Relaxed surfaces of RuCuO4 (Cmmm)

Miller indices refer to the conventional cell with roughly a = 6.2 Å, b = 7.0 Å, c = 3.0 Å. A slab's termination, or an adsorbate's site, needn't be the most stable one. Unless it was free, the lattice is the bulk crystal's, which may come from another functional.

A (010) slab (8 Cu, 32 O and 8 Ru atoms), relaxed in r2SCAN:
48
Lattice="6.1617 0 0 3.0809 6.2146 0 0 0 26.3416" pbc="T T F"
O 1.54 3.067 7.162
O 4.621 3.067 7.162
O 3.081 1.193 8.29
O 6.162 1.193 8.29
Ru 3.081 3.069 8.301
Ru 6.162 3.069 8.301
O 3.081 4.945 8.284
O 6.162 4.945 8.284
Cu 4.621 6.175 8.471
Cu 7.702 6.176 8.471
O 1.54 3.069 9.551
O 4.621 3.069 9.551
O 4.621 6.167 10.449
O 7.702 6.167 10.449
O 3.081 1.773 11.545
O 6.162 1.773 11.545
Cu 1.54 3.061 11.502
Cu 4.621 3.061 11.502
O 3.081 4.349 11.554
O 6.162 4.349 11.554
Ru 3.081 6.168 11.662
Ru 6.162 6.168 11.662
O 4.621 6.172 12.891
O 7.702 6.172 12.891
O 1.54 3.051 13.45
O 4.621 3.051 13.45
Ru 3.081 3.055 14.679
Ru 6.162 3.055 14.679
O 3.081 1.236 14.797
O 6.162 1.236 14.797
O 3.081 4.874 14.787
O 6.162 4.874 14.787
Cu 4.621 6.162 14.839
Cu 7.702 6.162 14.839
O 1.54 3.056 15.892
O 4.621 3.056 15.892
O 4.621 6.154 16.79
O 7.702 6.154 16.79
Cu 1.54 3.048 17.871
Cu 4.621 3.048 17.871
Ru 3.081 6.154 18.041
Ru 6.162 6.154 18.041
O 3.081 1.816 18.052
O 6.162 1.816 18.052
O 3.081 4.278 18.057
O 6.162 4.278 18.057
O 4.621 6.157 19.18
O 7.702 6.157 19.18

A (131) slab (8 Cu, 32 O and 8 Ru atoms), relaxed in r2SCAN:
48
Lattice="5.4051 0 0 -1.8393 6.688 0 0 0 27.0534" pbc="T T F"
O -1.112 5.059 6.94
O 4.604 1.279 7.344
O 1.796 5.396 7.571
Cu 4.369 3.251 7.675
Ru -1.625 6.56 7.708
O 1.745 0.755 7.862
O 2.849 3.205 8.849
O 0.22 3.605 9.111
Ru 1.733 4.692 9.191
Cu 2.696 1.324 9.402
O 3.461 5.903 9.391
O 0.839 6.141 9.969
O 0.916 1.428 10.415
O 3.792 1.715 10.887
Cu -0.847 6.197 11.018
Ru 0.088 2.867 11.073
O 1.648 3.937 11.171
O -1.056 4.23 11.394
O 2.928 6.261 12.191
O 0.24 6.56 12.561
Ru 3.679 0.965 12.66
Cu 2.775 4.308 12.681
O -0.074 2.126 12.831
O 2.712 2.372 13.237
O 1.102 4.367 13.819
O 3.888 4.612 14.225
Cu 1.039 2.431 14.375
Ru 0.134 5.773 14.396
O 3.573 0.178 14.495
O 0.886 0.477 14.865
O -0.536 2.508 15.662
O 2.165 2.801 15.885
Cu 4.66 0.542 16.039
Ru 3.725 3.872 15.983
O 0.022 5.024 16.169
O 2.898 5.311 16.641
O 2.974 0.597 17.087
O 0.353 0.835 17.665
Cu 1.117 5.415 17.654
Ru 2.08 2.047 17.865
O 3.594 3.133 17.945
O 0.964 3.534 18.207
O 2.068 5.984 19.194
Ru 0.033 0.178 19.348
Cu -0.556 3.488 19.381
O 2.018 1.343 19.485
O -0.791 5.459 19.713
O 4.925 1.68 20.116
